Relaxed structures from a DFT study of an adlayer of CH on W(110)

They can include metastable forms and reference structures, such as a clean host or a free molecule. Learned potentials proposed many of the starting structures, and made any amorphous part.

A slab (C14H14W64), relaxed in rev-vdW-DF2 with the first 32 atoms held:
92
Lattice="10.9878 0 0 -3.6626 10.3594 0 0 0 22.5" pbc="T T F"
W 0 0 6
W 2.747 0 6
W 5.494 0 6
W 8.241 0 6
W -0.916 2.59 6
W 1.831 2.59 6
W 4.578 2.59 6
W 7.325 2.59 6
W -1.831 5.18 6
W 0.916 5.18 6
W 3.663 5.18 6
W 6.41 5.18 6
W -2.747 7.769 6
W 0 7.769 6
W 2.747 7.769 6
W 5.494 7.769 6
W 0.916 1.295 8.243
W 3.663 1.295 8.243
W 6.41 1.295 8.243
W 9.156 1.295 8.243
W 0 3.885 8.243
W 2.747 3.885 8.243
W 5.494 3.885 8.243
W 8.241 3.885 8.243
W -0.916 6.475 8.243
W 1.831 6.475 8.243
W 4.578 6.475 8.243
W 7.325 6.475 8.243
W -1.831 9.064 8.243
W 0.916 9.064 8.243
W 3.663 9.064 8.243
W 6.41 9.064 8.243
W 7.348 2.569 10.417
W 1.817 10.341 10.435
W 2.717 0.044 10.501
W 10.968 0.012 10.531
W -0.919 2.603 10.48
W 1.829 2.634 10.519
W 4.58 2.579 10.481
W 6.424 5.146 10.482
W -1.825 5.19 10.469
W 0.921 5.215 10.494
W 3.673 5.178 10.514
W -0.028 7.793 10.46
W 2.746 7.772 10.489
W 5.499 7.765 10.525
W 8.221 7.764 10.472
W 4.56 10.337 10.478
W 6.353 1.266 12.625
W 5.658 3.803 12.684
W 8.339 3.846 12.701
W 4.559 6.44 12.75
W -0.981 6.593 12.725
W 0.887 9.027 12.702
W 3.649 1.213 12.764
W 9.012 1.227 12.757
W 0.805 1.446 12.777
W 2.885 3.877 12.819
W 0.069 4.088 12.771
W 7.27 6.375 12.772
W 1.822 6.505 12.764
W 3.626 9.037 12.783
W 6.452 9.081 12.765
W -1.838 9.155 12.764
C -0.831 2.56 13.876
C 2.393 2.182 14.047
C 7.173 2.617 13.964
C 1.5 4.826 14.045
C 9.093 5.249 14.019
C 0.434 7.375 14.03
C 8.196 7.748 14.011
C 5.059 9.932 14.037
C -3.186 10.244 14.043
C 2.044 10.283 14
C 3.348 7.404 14.06
C -0.477 9.953 14.06
C 4.492 4.787 14.222
C 5.799 5.409 14.233
H 10.024 2.632 14.968
H 2.159 2.274 15.118
H 7.207 2.6 15.064
H 1.311 4.956 15.123
H 9.105 5.253 15.119
H 0.26 7.534 15.104
H 3.124 7.474 15.132
H 8.196 7.783 15.111
H -3.411 10.237 15.117
H 4.896 10.181 15.099
H 1.978 10.313 15.096
H 4.001 4.635 15.19
H 6.294 5.497 15.209
H -0.509 10.078 15.151

A slab (C14H14W64), relaxed in rev-vdW-DF2 with the first 32 atoms held:
92
Lattice="10.9878 0 0 -3.6626 10.3594 0 0 0 22.5" pbc="T T F"
W 0 0 6
W 2.747 0 6
W 5.494 0 6
W 8.241 0 6
W -0.916 2.59 6
W 1.831 2.59 6
W 4.578 2.59 6
W 7.325 2.59 6
W -1.831 5.18 6
W 0.916 5.18 6
W 3.663 5.18 6
W 6.41 5.18 6
W -2.747 7.769 6
W 0 7.769 6
W 2.747 7.769 6
W 5.494 7.769 6
W 0.916 1.295 8.243
W 3.663 1.295 8.243
W 6.41 1.295 8.243
W 9.156 1.295 8.243
W 0 3.885 8.243
W 2.747 3.885 8.243
W 5.494 3.885 8.243
W 8.241 3.885 8.243
W -0.916 6.475 8.243
W 1.831 6.475 8.243
W 4.578 6.475 8.243
W 7.325 6.475 8.243
W -1.831 9.064 8.243
W 0.916 9.064 8.243
W 3.663 9.064 8.243
W 6.41 9.064 8.243
W 4.564 2.572 10.435
W 6.433 5.159 10.417
W 2.72 0.023 10.46
W 5.493 0.002 10.489
W 1.802 2.633 10.501
W 7.307 2.568 10.479
W 10.053 2.602 10.531
W -1.834 5.193 10.48
W 0.913 5.223 10.519
W 3.664 5.169 10.481
W 5.509 7.737 10.482
W -2.74 7.78 10.469
W 0.005 7.804 10.494
W 2.758 7.768 10.514
W 4.583 10.355 10.525
W 7.305 10.353 10.471
W 5.438 3.856 12.625
W 3.634 1.257 12.702
W 4.743 6.393 12.684
W 7.423 6.436 12.701
W 3.643 9.03 12.75
W -1.896 9.181 12.725
W 6.372 1.268 12.784
W 9.198 1.31 12.765
W 0.909 1.384 12.763
W 2.734 3.802 12.765
W 8.097 3.817 12.758
W -0.11 4.035 12.777
W 1.97 6.466 12.819
W -0.847 6.676 12.771
W 6.355 8.965 12.772
W 0.906 9.094 12.763
C -1.745 5.149 13.877
C 7.806 2.162 14.038
C -0.44 2.472 14.041
C 4.792 2.513 13.999
C 1.479 4.771 14.047
C 6.257 5.207 13.964
C 0.584 7.415 14.044
C 8.177 7.839 14.019
C -0.481 9.963 14.03
C 7.281 10.336 14.012
C 2.269 2.182 14.06
C 2.433 9.993 14.06
C 3.576 7.377 14.221
C 4.883 7.998 14.232
H 9.11 5.222 14.969
H 10.944 0.012 15.111
H 7.645 2.409 15.1
H -0.664 2.466 15.117
H 4.726 2.543 15.095
H 1.243 4.862 15.117
H 6.29 5.19 15.064
H 0.395 7.545 15.122
H 8.189 7.843 15.12
H -0.654 10.121 15.105
H 2.208 10.061 15.133
H 2.236 2.307 15.151
H 3.084 7.226 15.189
H 5.378 8.085 15.209

A slab (C14H14W64), relaxed in rev-vdW-DF2 with the first 32 atoms held:
92
Lattice="10.9878 0 0 -3.6626 10.3594 0 0 0 22.5" pbc="T T F"
W 0 0 6
W 2.747 0 6
W 5.494 0 6
W 8.241 0 6
W -0.916 2.59 6
W 1.831 2.59 6
W 4.578 2.59 6
W 7.325 2.59 6
W -1.831 5.18 6
W 0.916 5.18 6
W 3.663 5.18 6
W 6.41 5.18 6
W -2.747 7.769 6
W 0 7.769 6
W 2.747 7.769 6
W 5.494 7.769 6
W 0.916 1.295 8.243
W 3.663 1.295 8.243
W 6.41 1.295 8.243
W 9.156 1.295 8.243
W 0 3.885 8.243
W 2.747 3.885 8.243
W 5.494 3.885 8.243
W 8.241 3.885 8.243
W -0.916 6.475 8.243
W 1.831 6.475 8.243
W 4.578 6.475 8.243
W 7.325 6.475 8.243
W -1.831 9.064 8.243
W 0.916 9.064 8.243
W 3.663 9.064 8.243
W 6.41 9.064 8.243
W 5.495 0.004 10.483
W 10.964 0.009 10.506
W 2.721 0.081 10.501
W 7.344 2.528 10.462
W 4.581 2.591 10.472
W 10.071 2.583 10.488
W 1.809 2.672 10.514
W 6.421 5.125 10.48
W 3.664 5.184 10.483
W 9.133 5.189 10.506
W 0.89 5.261 10.501
W 5.513 7.708 10.462
W 2.75 7.771 10.472
W 8.239 7.763 10.488
W -0.023 7.852 10.514
W 4.59 10.304 10.48
W 6.405 1.214 12.729
W 8.33 3.531 12.676
W 5.543 3.728 12.735
W 4.573 6.394 12.729
W 6.499 8.711 12.676
W 3.712 8.908 12.735
W 9.122 0.888 12.792
W 3.631 1.405 12.787
W 0.83 1.676 12.785
W 2.779 4.019 12.782
W -0.053 4.266 12.755
W 7.291 6.068 12.792
W 1.8 6.585 12.787
W -1.001 6.856 12.785
W 0.948 9.198 12.782
W -1.884 9.446 12.755
C 10.033 2.59 13.733
C 9.122 5.173 13.745
C 8.201 7.769 13.733
C 7.291 10.353 13.745
C 1.405 4.961 14.05
C -0.427 10.141 14.05
C 5.237 2.19 14.087
C 2.32 2.386 14.059
C 3.406 7.369 14.087
C 0.488 7.566 14.059
C 4.457 4.826 14.239
C 2.626 10.006 14.239
C 7.621 0.166 14.275
C 5.79 5.346 14.275
H 9.978 2.66 14.842
H 8.147 7.84 14.842
H 9.117 5.1 14.854
H 7.286 10.28 14.854
H 2.133 2.515 15.137
H 1.23 4.984 15.137
H 0.301 7.695 15.137
H -0.601 10.164 15.137
H 5.06 2.23 15.17
H 3.899 4.692 15.172
H 3.229 7.41 15.17
H 2.068 9.872 15.172
H 8.076 0.331 15.265
H 6.245 5.511 15.265

A slab (C14H14W64), relaxed in rev-vdW-DF2 with the first 32 atoms held:
92
Lattice="10.9878 0 0 -3.6626 10.3594 0 0 0 22.5" pbc="T T F"
W 0 0 6
W 2.747 0 6
W 5.494 0 6
W 8.241 0 6
W -0.916 2.59 6
W 1.831 2.59 6
W 4.578 2.59 6
W 7.325 2.59 6
W -1.831 5.18 6
W 0.916 5.18 6
W 3.663 5.18 6
W 6.41 5.18 6
W -2.747 7.769 6
W 0 7.769 6
W 2.747 7.769 6
W 5.494 7.769 6
W 0.916 1.295 8.243
W 3.663 1.295 8.243
W 6.41 1.295 8.243
W 9.156 1.295 8.243
W 0 3.885 8.243
W 2.747 3.885 8.243
W 5.494 3.885 8.243
W 8.241 3.885 8.243
W -0.916 6.475 8.243
W 1.831 6.475 8.243
W 4.578 6.475 8.243
W 7.325 6.475 8.243
W -1.831 9.064 8.243
W 0.916 9.064 8.243
W 3.663 9.064 8.243
W 6.41 9.064 8.243
W 4.612 2.574 10.449
W 7.361 2.585 10.422
W 1.83 10.343 10.42
W 2.741 0.026 10.497
W 10.986 0.002 10.498
W -0.888 2.6 10.501
W 1.866 2.619 10.489
W -1.825 5.19 10.492
W 0.927 5.208 10.506
W 3.665 5.168 10.508
W 6.403 5.159 10.454
W -0.061 7.764 10.518
W 2.708 7.774 10.508
W 5.453 7.754 10.488
W 8.201 7.783 10.518
W 4.604 10.354 10.52
W 6.501 1.329 12.643
W 3.838 1.196 12.667
W 9.352 1.373 12.716
W 1.02 1.471 12.745
W 5.616 3.831 12.683
W 8.273 3.861 12.701
W 7.192 6.337 12.707
W 0.736 8.981 12.743
W 3.461 9.124 12.698
W 2.913 3.824 12.85
W 0.124 4.021 12.757
W 4.514 6.442 12.804
W -1.1 6.51 12.818
W 1.789 6.509 12.813
W 6.176 8.864 12.775
W -2.057 9.226 12.794
C 10.723 0.105 13.835
C 1.867 10.336 13.902
C 6.959 2.734 14.021
C 8.256 7.636 13.966
C 1.555 4.817 14.058
C 0.345 7.466 14.072
C 2.457 0.544 14.186
C 9.722 3.207 14.213
C -1.361 4.657 14.244
C 5.793 5.418 14.214
C 3.365 7.572 14.24
C 4.691 8.162 14.243
C 2.51 1.982 14.278
C 4.486 4.788 14.28
H 10.819 0.054 14.937
H 1.841 10.354 15.003
H 7.048 2.779 15.115
H 1.386 4.941 15.14
H 8.124 7.693 15.063
H -1.269 10.317 15.114
H 9.7 2.642 15.154
H -1.406 5.149 15.226
H 6.32 5.563 15.169
H 0.233 7.526 15.168
H 2.839 7.457 15.193
H 5.151 8.301 15.235
H 2.531 2.434 15.278
H 4.058 4.64 15.278

A slab (C14H14W64), relaxed in rev-vdW-DF2 with the first 32 atoms held:
92
Lattice="10.9878 0 0 -3.6626 10.3594 0 0 0 22.5" pbc="T T F"
W 0 0 6
W 2.747 0 6
W 5.494 0 6
W 8.241 0 6
W -0.916 2.59 6
W 1.831 2.59 6
W 4.578 2.59 6
W 7.325 2.59 6
W -1.831 5.18 6
W 0.916 5.18 6
W 3.663 5.18 6
W 6.41 5.18 6
W -2.747 7.769 6
W 0 7.769 6
W 2.747 7.769 6
W 5.494 7.769 6
W 0.916 1.295 8.243
W 3.663 1.295 8.243
W 6.41 1.295 8.243
W 9.156 1.295 8.243
W 0 3.885 8.243
W 2.747 3.885 8.243
W 5.494 3.885 8.243
W 8.241 3.885 8.243
W -0.916 6.475 8.243
W 1.831 6.475 8.243
W 4.578 6.475 8.243
W 7.325 6.475 8.243
W -1.831 9.064 8.243
W 0.916 9.064 8.243
W 3.663 9.064 8.243
W 6.41 9.064 8.243
W -0.915 2.587 10.421
W 0.879 5.183 10.447
W 4.599 10.351 10.44
W 0.037 0 10.475
W 5.53 0 10.49
W 1.835 2.599 10.494
W 4.596 2.611 10.527
W 7.325 2.583 10.498
W 3.616 5.18 10.503
W 6.38 5.193 10.53
W 9.106 5.157 10.478
W -2.724 7.78 10.53
W 0.01 7.762 10.467
W 2.744 7.77 10.461
W 5.485 7.778 10.468
W 2.795 0.002 10.553
W 9.191 1.276 12.642
W 0.892 1.352 12.727
W -0.033 3.85 12.661
W -1.165 6.251 12.731
W 1.597 6.499 12.688
W 7.136 6.517 12.718
W 3.839 9.054 12.685
W 3.673 1.325 12.756
W 6.464 1.26 12.806
W 8.274 3.753 12.833
W 2.701 3.917 12.792
W 5.55 3.948 12.824
W 4.333 6.437 12.772
W -1.589 9.051 12.806
W 1.189 9.11 12.786
W 6.561 9.166 12.756
C -0.124 7.712 13.777
C 5.663 7.649 13.883
C 2.745 7.752 13.919
C 8.236 0.107 14.02
C 2.313 2.248 14.033
C 10.061 2.555 14.011
C 1.002 5 14.006
C -2.963 9.923 14.022
C 6.757 2.774 14.149
C 4.156 4.791 14.079
C 5.04 0.32 14.323
C 7.091 5.127 14.298
C 8.463 5.521 14.269
C 0.012 10.332 14.341
H -0.065 7.639 14.879
H 2.734 7.763 15.022
H 5.549 7.782 14.972
H 8.287 0.079 15.119
H 2.078 2.324 15.105
H 10.085 2.518 15.11
H 0.913 5.041 15.103
H -3.115 10.193 15.08
H 6.928 2.753 15.234
H 3.96 4.921 15.155
H 8.948 5.662 15.25
H 5.556 0.46 15.283
H 6.578 4.999 15.252
H -0.53 10.098 15.261

A slab (C16H16W64), relaxed in rev-vdW-DF2 with the first 32 atoms held:
96
Lattice="10.9878 0 0 -3.6626 10.3594 0 0 0 22.5" pbc="T T F"
W 0 0 6
W 2.747 0 6
W 5.494 0 6
W 8.241 0 6
W -0.916 2.59 6
W 1.831 2.59 6
W 4.578 2.59 6
W 7.325 2.59 6
W -1.831 5.18 6
W 0.916 5.18 6
W 3.663 5.18 6
W 6.41 5.18 6
W -2.747 7.769 6
W 0 7.769 6
W 2.747 7.769 6
W 5.494 7.769 6
W 0.916 1.295 8.243
W 3.663 1.295 8.243
W 6.41 1.295 8.243
W 9.156 1.295 8.243
W 0 3.885 8.243
W 2.747 3.885 8.243
W 5.494 3.885 8.243
W 8.241 3.885 8.243
W -0.916 6.475 8.243
W 1.831 6.475 8.243
W 4.578 6.475 8.243
W 7.325 6.475 8.243
W -1.831 9.064 8.243
W 0.916 9.064 8.243
W 3.663 9.064 8.243
W 6.41 9.064 8.243
W 4.576 2.574 10.43
W 3.661 5.163 10.43
W 2.745 7.753 10.43
W 1.829 10.343 10.43
W 2.726 0.045 10.45
W 1.81 2.634 10.45
W 7.352 2.555 10.524
W 10.053 2.575 10.529
W 6.436 5.145 10.524
W 0.895 5.224 10.45
W 9.138 5.164 10.528
W 5.52 7.735 10.525
W -0.021 7.814 10.45
W 8.222 7.754 10.529
W 4.605 10.325 10.524
W 7.306 10.344 10.528
W 6.463 1.081 12.712
W 3.718 1.359 12.709
W 0.99 1.583 12.707
W 5.547 3.671 12.712
W 2.803 3.949 12.71
W 0.074 4.173 12.707
W 4.631 6.261 12.713
W 1.887 6.539 12.709
W -0.841 6.763 12.707
W 3.715 8.851 12.712
W 0.971 9.128 12.71
W -1.757 9.352 12.707
W 9.359 0.702 12.992
W 8.444 3.292 12.992
W 7.528 5.882 12.992
W 6.612 8.472 12.993
C -0.667 2.483 13.72
C -1.583 5.073 13.72
C -2.499 7.662 13.72
C -3.414 10.252 13.72
C 5.202 2.031 14.04
C 2.399 2.343 14.022
C 4.287 4.621 14.04
C 1.484 4.933 14.022
C 3.371 7.211 14.04
C 0.568 7.523 14.022
C 2.455 9.801 14.04
C -0.347 10.113 14.022
C 7.852 1.595 14.1
C 6.936 4.185 14.1
C 6.02 6.775 14.101
C 5.105 9.365 14.101
H 0.194 0.005 14.826
H -0.723 2.595 14.825
H -1.638 5.184 14.825
H -2.554 7.774 14.826
H 5.136 2.119 15.131
H 2.244 2.445 15.106
H 4.22 4.708 15.132
H 1.328 5.036 15.106
H 3.304 7.298 15.131
H 0.413 7.625 15.107
H 2.389 9.888 15.131
H -0.503 10.215 15.106
H 7.842 1.617 15.2
H 6.925 4.208 15.2
H 6.011 6.797 15.2
H 5.094 9.388 15.2
